Relaxed structures: amorphous In81Zn12Al7 oxide

A learned potential made each cell by melting and quenching, and DFT then relaxed it at 0 K.

A cell of the glass, with its volume free (Al3In33O59Zn5), relaxed in r2SCAN+rVV10:
100
Lattice="10.9559 0 0 0 10.9559 0 0 0 10.9559" pbc="T T T"
In 3.485 8.395 0.033
Al 0.04 0.245 0.326
O 7.969 8.878 0.353
Al 6.303 8.036 0.459
O 1.848 7.111 0.618
O 0.06 9.468 0.584
O 6.655 1.056 0.733
O 9.378 0.942 0.786
O 4.78 6.811 0.812
O 2.632 4.146 0.932
O 10.791 4.1 1.122
Zn 7.42 4.231 1.143
O 0.928 1.293 1.538
Zn 1.226 5.468 1.527
O 2.9 9.679 1.598
O 3.856 1.794 1.741
O 5.479 4.284 1.723
In 9.12 7.606 1.757
In 7.883 10.541 1.779
O 7.946 5.869 2.179
In 1.203 8.575 2.151
In 10.081 2.489 2.268
O 6.341 8.309 2.303
In 5.9 2.09 2.51
In 5.767 6.281 2.592
O 10.923 6.914 2.61
In 2.506 0.461 2.715
O 7.934 3.015 2.693
In 3.329 3.642 2.842
O 9.122 9.346 2.915
O 6.552 0.249 3.334
O 2.298 5.392 3.366
In 5.364 9.528 3.808
O 1.159 9.989 3.76
O 10.294 4.025 3.9
O 2.108 2.275 3.985
O 3.665 8.311 4.033
O 9.959 1.263 4.143
In 8.262 4.787 4.052
O 4.83 3.033 4.221
Zn 10.198 10.197 4.266
In 0.37 5.86 4.376
O 6.417 5.988 4.51
O 3.628 10.823 4.473
Zn 3.114 6.612 4.639
Al 2.45 9.358 4.873
O 1.38 7.585 5.063
In 0.47 2.642 5.216
In 8.334 1.909 5.373
O 9.28 6.156 5.509
In 3.497 1.77 5.568
O 7.35 3.659 5.61
O 6.135 8.814 5.609
In 5.439 4.575 5.786
O 9.895 9.186 5.893
In 7.636 7.46 6.023
O 1.048 4.621 6.058
O 7.725 0.255 6.294
O 3.767 5.994 6.291
O 9.842 2.817 6.65
O 2.05 9.608 6.579
O 1.567 1.59 6.75
O 4.07 3.439 6.861
In 0.536 8.194 6.89
O 4.403 0.728 7.097
In 10.207 4.95 7.163
O 6.387 6.058 7.242
In 6.081 10.357 7.218
In 9.137 10.245 7.501
In 4.687 7.284 7.649
In 2.422 4.93 7.809
O 7.63 8.75 7.828
O 0.804 6.509 8.111
O 4.636 9.206 8.098
In 2.937 10.519 8.233
In 0.164 1.951 8.261
In 4.655 2.322 8.569
O 8.924 5.754 8.565
O 10.273 8.828 8.636
O 9.412 0.85 8.81
O 0.234 3.95 8.822
O 6.39 0.925 8.911
In 7.023 5.085 9.009
O 3.658 6.226 9.115
O 2.955 3.489 9.328
In 8.552 7.813 9.463
O 2.254 9.013 9.45
O 5.64 3.803 9.703
O 3.67 0.86 9.83
O 0.935 0.971 9.922
In 0.64 7.894 9.996
In 7.975 1.617 10.103
In 10.054 4.801 10.311
O 6.906 6.754 10.276
O 8.236 3.703 10.425
Zn 5.332 0.177 10.536
In 4.174 4.978 10.724
O 9.928 6.834 10.843
O 5.315 9.283 10.754
In 2.375 2.203 10.937

A cell of the glass, with its volume free (Al3In33O59Zn5), relaxed in r2SCAN+rVV10:
100
Lattice="10.9979 0 0 0 10.9979 0 0 0 10.9979" pbc="T T T"
O 4.621 1.551 0.145
In 7.386 6.505 0.617
Zn 10.005 8.703 0.559
O 1.368 2.064 0.676
O 8.042 8.438 0.829
Al 0.996 0.301 0.919
O 7.699 0.516 0.851
In 8.463 3.649 0.91
O 6.499 3.028 1.038
Al 6.048 1.188 1.196
O 3.856 4.314 1.532
Zn 10.857 5.915 1.544
O 5.307 10.478 1.472
O 2.452 10.362 1.6
O 0.148 7.817 1.826
O 3.624 7.704 1.854
O 8.917 5.468 1.976
In 2.156 3.313 2.13
Zn 9.153 0.716 2.305
O 6.168 5.824 2.267
In 6.903 9.426 2.265
O 10.981 0.214 2.379
O 8.898 2.587 2.619
In 5.61 3.675 2.844
In 1.832 8.505 2.774
O 5.591 1.539 2.962
O 0.714 4.647 2.964
In 4.185 6.247 3.234
In 3.803 0.037 3.315
O 2.495 1.788 3.538
O 8.109 10.633 3.576
O 7.739 7.902 3.688
In 7.762 5.844 3.756
In 10.113 3.543 3.875
O 5.539 9.773 4.003
Zn 0.772 0.637 4.075
O 4.143 4.328 4.224
O 2.491 7.006 4.19
O 2.143 9.991 4.335
O 6.997 4.014 4.419
In 9.323 8.962 4.429
In 6.5 0.662 4.626
O 5.564 6.641 4.807
O 10.969 7.696 4.772
O 10.817 2.055 5.029
O 9.667 5.233 5.027
Zn 3.284 2.699 5.149
In 1.031 5.827 5.077
O 10.466 10.501 5.224
O 4.394 0.847 5.343
In 6.228 8.427 5.442
In 5.572 4.839 5.847
O 1.772 3.958 5.871
In 0.981 9.084 5.9
O 8.067 8.975 6.291
O 7.364 1.094 6.426
O 4.553 3.217 6.714
Al 9.053 5.013 6.68
O 7.38 5.508 6.804
In 9.105 10.917 6.873
In 0.327 2.453 6.96
O 4.943 8.985 7.024
In 3.59 10.996 7.054
O 1.752 6.443 7.151
O 9.399 3.448 7.355
O 10.492 9.19 7.413
O 2.2 1.51 7.541
O 2.238 9.448 7.538
In 2.888 4.467 7.621
O 4.604 5.862 7.612
In 5.985 2.035 7.72
In 3.463 7.65 7.758
O 9.871 6.071 7.878
In 8.999 8 8.214
O 10.424 0.835 8.281
O 5.068 0.343 8.524
O 0.869 3.723 8.579
In 6.546 5.567 8.734
In 6.177 9.487 8.736
O 8.088 10.329 8.778
O 7.142 7.605 8.985
In 0.558 10.018 9.006
O 6.351 3.465 9.084
In 0.688 6.457 9.131
In 9.891 4.155 9.319
O 3.305 3.752 9.511
In 1.953 2.206 9.64
O 2.552 7.175 9.599
O 10.563 8.139 9.754
O 4.622 8.905 9.995
O 1.976 0.093 10.118
In 8.968 0.636 10.123
O 8.176 5.127 10.253
O 9.498 2.543 10.539
O 5.532 5.827 10.594
In 4.934 3.656 10.71
O 0.089 5.27 10.734
O 10.594 10.547 10.938
In 3.867 10.606 10.912
In 4.012 7.131 10.974

A cell of the glass, with its volume free (Al2In34O59Zn5), relaxed in r2SCAN+rVV10:
100
Lattice="10.85 0 0 0 10.85 0 0 0 10.85" pbc="T T T"
O 4.528 10.793 0.122
O 3.453 5.969 0.314
In 0.029 2.636 0.427
In 3.09 3.874 0.467
In 5.435 6.492 0.678
O 6.983 7.927 0.775
O 10.043 9.609 0.809
In 7 3.63 1.012
O 0.561 7.009 1.043
In 2.457 7.806 1.418
In 5.676 9.572 1.417
In 3.064 0.686 1.538
O 1.749 9.862 1.454
O 7.455 10.632 1.539
O 1.14 4.071 1.557
O 9.98 1.234 1.698
O 9.019 3.945 1.829
In 10.376 5.506 2.025
In 8.472 8.768 2.03
O 5.753 4.982 2.073
O 4.482 7.952 2.11
Al 0.27 10.668 2.083
O 3.678 2.687 2.232
O 6.886 2.305 2.77
O 1.475 1.028 2.898
O 9.249 7.132 2.93
O 4.628 10.765 2.932
In 9.109 2.488 3.352
In 1.963 3.339 3.368
Zn 6.891 0.319 3.528
O 6.873 9.161 3.5
O 10.336 9.837 3.526
O 2.153 7.968 3.554
In 5.076 2.509 3.842
In 5.271 5.736 3.912
In 0.062 7.833 3.886
O 0.396 5.626 4.045
O 3.254 4.919 4.055
In 3.979 9.097 4.061
O 0.24 2.725 4.342
O 8.571 0.796 4.539
O 7.152 6.274 4.615
Zn 1.64 0.938 4.819
O 3.174 2.272 5.101
In 2.22 6.458 5.093
O 4.344 7.269 5.146
Al 9.737 10.48 5.087
O 8.644 3.555 5.217
In 7.332 8.182 5.228
O 5.927 1.213 5.346
O 5.549 4.105 5.284
O 3.032 10.342 5.457
In 10.715 4.174 5.737
O 0.73 7.886 5.892
O 0.279 0.17 6.029
Zn 7.582 2.075 5.955
O 9.009 9.126 6.025
In 3.645 4.083 6.251
In 7.618 5.097 6.255
O 5.949 9.315 6.349
O 1.77 4.967 6.502
In 4.26 0.861 6.625
In 1.693 9.52 6.924
O 9.676 5.559 6.968
In 5.118 7.526 7.206
O 7.186 6.976 7.33
O 8.506 1.074 7.418
In 10.038 7.646 7.413
O 0.175 2.951 7.665
O 7.2 3.595 7.696
O 3.242 8.316 7.671
In 7.161 10.36 7.659
O 4.042 2.726 7.803
O 4.375 5.583 7.794
Zn 10.378 0.446 7.909
O 2.587 0.305 8.097
O 0.075 9.448 8.338
O 5.346 0.274 8.4
O 0.927 6.837 8.635
In 2.07 2.292 8.666
In 0.216 4.939 8.671
In 8.801 2.751 8.8
In 5.543 4.164 8.846
In 2.91 6.552 9.13
In 3.853 9.682 9.283
O 2.161 4.329 9.402
O 9.395 7.233 9.393
O 5.238 7.9 9.44
O 7.845 9.685 9.436
In 7.398 7.516 9.528
O 10.161 1.26 9.689
Zn 5.597 1.354 10.039
O 9.851 4.052 10.078
O 6.694 5.359 10.216
In 0.205 8.329 10.221
O 2.449 8.402 10.228
O 7.456 2.048 10.381
O 4.995 3.149 10.593
In 8.695 0.244 10.808
O 2.06 1.94 10.794

A cell of the glass, with its volume free (Al3In33O59Zn5), relaxed in r2SCAN+rVV10:
100
Lattice="10.9366 0 0 0 10.9366 0 0 0 10.9366" pbc="T T T"
In 3.209 0.312 0.056
O 5.306 6.283 0.127
In 8.944 1.884 0.152
Al 1.164 2.907 0.162
In 6.986 4.884 0.432
O 1.658 9.888 0.486
In 3.658 5.016 0.801
O 5.28 3.813 0.992
In 7.929 9.663 1.023
In 5.868 1.865 1.132
O 1.724 1.645 1.348
O 2.593 6.793 1.339
O 7.722 2.924 1.503
O 0.244 3.871 1.508
In 5.042 7.793 1.534
O 10.675 7.085 1.776
O 9.826 1.138 1.91
O 4.205 0.95 1.99
In 0.583 10.774 1.976
O 6.867 0.233 2.16
O 6.902 8.356 2.201
O 7.594 5.57 2.327
In 1.055 5.546 2.462
O 9.444 9.647 2.549
O 2.822 4.197 2.598
O 3.921 9.228 2.59
In 10.63 2.69 3.136
Al 10.353 8.232 3.062
In 2.862 1.997 3.245
In 7.495 3.816 3.418
O 4.708 6.716 3.357
In 5.22 10.519 3.446
O 0.9 9.155 3.533
In 8.405 0.465 3.583
O 0.926 1.075 3.818
O 5.596 3.108 3.796
In 7.535 7.042 3.804
In 2.829 8.017 3.794
In 4.347 4.806 3.99
O 8.838 2.469 4.308
O 1.7 6.361 4.358
O 9.618 7.343 4.371
O 0.095 4.25 4.454
O 3.828 0.564 4.747
O 6.599 0.332 4.903
O 3.218 3.208 5.022
O 7.642 5.191 5.047
O 6.64 8.317 5.155
In 0.399 10.552 5.276
O 9.261 10.914 5.44
In 5.208 2.007 5.551
Zn 0.25 7.245 5.62
O 3.336 8.725 5.684
In 1.792 4.486 5.762
In 9.557 4.718 5.912
O 4.606 5.546 5.953
In 4.986 7.639 6.269
Zn 8.61 1.721 6.411
In 7.375 9.868 6.392
O 0.452 8.882 6.456
O 6.864 2.808 6.659
O 0.394 5.73 6.813
In 3.46 10.618 6.758
O 1.461 0.504 6.855
In 6.412 4.862 6.913
O 9.899 2.984 7.249
O 5.373 9.602 7.326
O 4.484 1.487 7.471
O 8.435 5.418 7.547
O 1.882 3.694 7.734
O 7.799 0.507 7.853
O 6.054 6.802 7.903
O 8.355 8.889 7.953
In 0.503 1.808 8.225
In 0.838 9.529 8.355
Zn 7.893 7.144 8.501
In 6.387 1.876 8.632
O 5.22 4.08 8.649
O 10.361 0.013 8.83
In 1.443 5.627 8.751
O 2.885 9.833 8.766
In 3.516 2.878 8.853
In 9.289 4.248 9.054
O 3.146 6.715 9.11
Zn 4.849 9.329 9.066
Al 8.732 10.253 9.074
Zn 4.879 5.96 9.178
O 0.704 7.786 9.498
O 2.054 1.639 9.72
O 7.694 3.131 9.803
O 10.785 5.305 9.952
O 10.597 2.632 10.083
O 4.965 1.382 10.19
O 8.211 6.058 10.165
O 7.862 0.23 10.436
O 2.374 4.098 10.427
O 9.079 8.926 10.435
In 2.487 8.132 10.602
In 10.017 7.095 10.72
O 4.461 9.165 10.863

A cell of the glass, with its volume free (Al3In33O59Zn5), relaxed in r2SCAN+rVV10:
100
Lattice="10.929 0 0 0 10.929 0 0 0 10.929" pbc="T T T"
O 4.656 10.525 0.344
In 9.936 3.628 0.448
In 6.394 9.244 0.507
O 5.923 2.268 0.584
O 5.062 5.188 0.613
O 7.184 7.208 0.685
O 10.364 10.469 0.801
O 8.879 1.849 0.86
O 4.679 7.776 0.902
O 1.87 8.611 0.913
O 8.662 5.086 1.007
O 1.734 5.982 1.206
O 10.135 7.608 1.233
In 3.89 1.326 1.35
In 0.261 1.282 1.613
Zn 5.266 3.751 1.877
O 7.571 10.17 1.855
In 7.091 1.309 2.014
Al 0.791 7.342 2.021
In 9.388 9.226 2.256
O 2.112 0.727 2.421
O 0.072 3.207 2.385
O 3.419 3.27 2.362
In 7.459 5.967 2.45
Zn 2.256 9.755 2.494
In 4.148 7.151 2.717
In 1.795 4.528 2.889
O 5.131 1.179 3.017
O 0.548 8.985 3.118
O 6.458 4.265 3.325
O 0.654 6.247 3.486
O 3.677 9.012 3.506
O 8.198 1.668 3.672
O 5.914 6.852 3.824
O 3.257 5.848 4.013
O 8.596 6.772 3.988
In 3.447 1.944 4.138
O 8.967 9.483 4.246
Zn 10.747 2.604 4.53
O 1.7 3.096 4.664
In 7.683 3.347 4.768
Al 4.419 9.664 4.968
In 0.045 9.769 4.995
O 6.173 9.782 4.957
In 5.113 5.161 5.094
In 10.252 6.043 5.058
In 7.336 8.064 5.064
In 7.907 0.163 5.171
O 10.104 0.871 5.294
O 9.61 3.968 5.33
O 3.776 0.316 5.427
O 4.331 3.228 5.559
In 2.271 6.988 5.804
O 0.324 7.918 5.948
O 6.93 1.774 6.133
O 6.833 4.618 6.284
O 3.558 8.667 6.266
O 1.008 5.346 6.502
O 3.759 5.708 6.641
Zn 4.948 1.661 6.726
In 2.475 3.776 6.653
O 1.02 10.47 6.687
O 8.352 9.503 6.761
O 9.331 6.367 6.94
O 6.246 7.561 6.873
In 10.564 0.932 7.362
In 2.962 10.534 7.375
O 3.003 1.815 7.573
O 0.53 2.833 7.653
In 9.938 8.3 7.739
In 7.47 2.959 7.795
In 10.352 4.609 7.81
In 7.396 6.068 7.815
Zn 4.498 7.028 7.888
O 5.1 10.748 7.944
In 6.748 9.301 8.143
O 8.916 1.644 8.397
O 5.605 2.667 8.556
O 8.445 4.481 8.759
O 10.215 10.235 8.87
O 8.259 7.701 9.036
O 2.628 4.346 9.06
O 5.694 5.753 9.117
O 3.039 7.316 9.163
In 1.885 2.312 9.288
O 0.129 7.56 9.437
O 2.311 10.355 9.434
O 5.558 8.308 9.635
In 5.387 0.942 9.734
In 4.6 4.033 9.803
O 10.736 4.995 9.948
O 7.172 10.606 9.888
In 1.67 6.03 10.007
In 9.059 0.554 10.167
In 0.611 9.414 10.283
O 3.608 2.133 10.406
In 3.543 8.912 10.392
O 0.322 2.026 10.582
In 9.217 6.617 10.559
Al 5.666 6.676 10.69
